Relaxed crystal structures

Hf8N7H (Fm-3m), relaxed in r2SCAN:
{"group": "Fm-3m", "cell": {"a": 9.044}, "sites": [["Hf", "24e", 0.2497, 0, 0], ["Hf", "8c", 0.25, 0.25, 0.25], ["N", "4b", 0.5, 0.5, 0.5], ["N", "24d", 0, 0.25, 0.25], ["H", "4a", 0, 0, 0]]}
